Relaxed surfaces of TiCu6Zn (C2/m)

Miller indices refer to the conventional cell with roughly a = 8.3 Å, b = 3.7 Å, c = 7.4 Å, beta = 116.4°. A slab's termination, or an adsorbate's site, needn't be the most stable one. Unless it was free, the lattice is the bulk crystal's, which may come from another functional.

A (112) slab (24 Cu, 4 Ti and 4 Zn atoms), relaxed in RPBE:
32
Lattice="4.5978 0 0 -0.0637 10.5889 0 0 0 21.2211" pbc="T T F"
Zn 1.583 0.059 7.279
Cu 3.816 9.319 7.35
Cu 3.844 1.387 7.35
Cu 1.532 2.668 7.394
Cu 3.789 3.999 7.39
Ti 1.467 5.367 7.413
Cu 3.787 6.678 7.374
Cu 1.519 8.03 7.396
Cu 0.054 0.06 9.5
Cu 2.371 1.36 9.506
Zn 0.022 2.695 9.499
Cu 2.282 4.013 9.545
Ti -0.038 7.971 9.491
Cu 4.56 5.324 9.553
Cu 2.244 6.634 9.585
Cu 2.293 9.327 9.552
Cu 0.861 1.388 11.636
Ti 3.143 0.051 11.73
Cu 3.142 2.698 11.668
Cu 0.822 4.009 11.676
Zn 3.082 5.328 11.722
Cu 0.733 6.662 11.715
Cu 3.051 7.962 11.721
Cu 0.748 9.284 11.669
Cu 3.915 1.344 13.847
Ti 1.638 2.655 13.808
Cu 3.914 4.024 13.831
Cu 1.573 5.355 13.827
Cu 1.522 10.581 13.826
Cu 3.858 6.636 13.871
Zn 1.521 7.963 13.942
Cu 3.823 9.292 13.872

A (112) slab with CO added as an adsorbate (1 C, 48 Cu, 1 O, 8 Ti and 8 Zn atoms), relaxed in RPBE with the first 32 atoms held:
66
Lattice="9.1957 0 0 -0.0637 10.5889 0 0 0 21.2211" pbc="T T F"
Zn 1.583 0.059 6.029
Zn 6.181 0.059 6.029
Cu 3.844 1.387 6.1
Cu 8.442 1.387 6.1
Cu 1.532 2.668 6.144
Cu 6.13 2.668 6.144
Cu 3.789 3.999 6.14
Cu 8.387 3.999 6.14
Cu 3.787 6.678 6.124
Cu 8.385 6.678 6.124
Cu 1.519 8.03 6.146
Cu 6.117 8.03 6.146
Cu 3.816 9.319 6.1
Cu 8.414 9.319 6.1
Ti 1.467 5.367 6.163
Ti 6.064 5.367 6.163
Zn 0.022 2.695 8.249
Zn 4.62 2.695 8.249
Ti -0.038 7.971 8.241
Ti 4.56 7.971 8.241
Cu 0.054 0.06 8.25
Cu 4.651 0.06 8.25
Cu 2.371 1.36 8.256
Cu 6.969 1.36 8.256
Cu 2.282 4.013 8.295
Cu 6.88 4.013 8.295
Cu 4.56 5.324 8.303
Cu 9.158 5.324 8.303
Cu 2.244 6.634 8.335
Cu 6.842 6.634 8.335
Cu 2.293 9.327 8.302
Cu 6.891 9.327 8.302
Ti 3.101 0.008 10.425
Cu 5.446 1.378 10.395
Cu 5.434 4.01 10.419
Zn 3.05 5.346 10.411
Cu 0.713 6.663 10.442
Cu 3.025 7.959 10.426
Cu 0.723 9.278 10.409
Cu 5.342 9.286 10.414
Ti 7.754 0.063 10.494
Cu 0.858 1.426 10.455
Cu 3.149 2.694 10.486
Cu 7.694 2.71 10.475
Cu 0.832 3.963 10.496
Zn 7.7 5.328 10.46
Cu 5.329 6.662 10.454
Cu 7.637 7.967 10.46
Cu 3.943 4.343 12.489
Cu 1.534 5.393 12.539
Cu 1.489 10.587 12.537
Cu 3.946 1.048 12.55
Cu 8.473 1.392 12.624
Cu 8.492 3.998 12.589
Cu 6.222 5.403 12.553
Cu 8.462 6.647 12.605
Cu 3.84 6.761 12.56
Cu 3.807 9.222 12.571
Cu 8.422 9.301 12.62
Cu 6.172 10.558 12.588
Ti 5.925 2.666 12.734
Zn 1.497 7.983 12.69
Zn 6.144 7.975 12.683
Ti 1.827 2.665 12.919
C 4.073 2.725 13.698
O 3.009 2.736 14.482
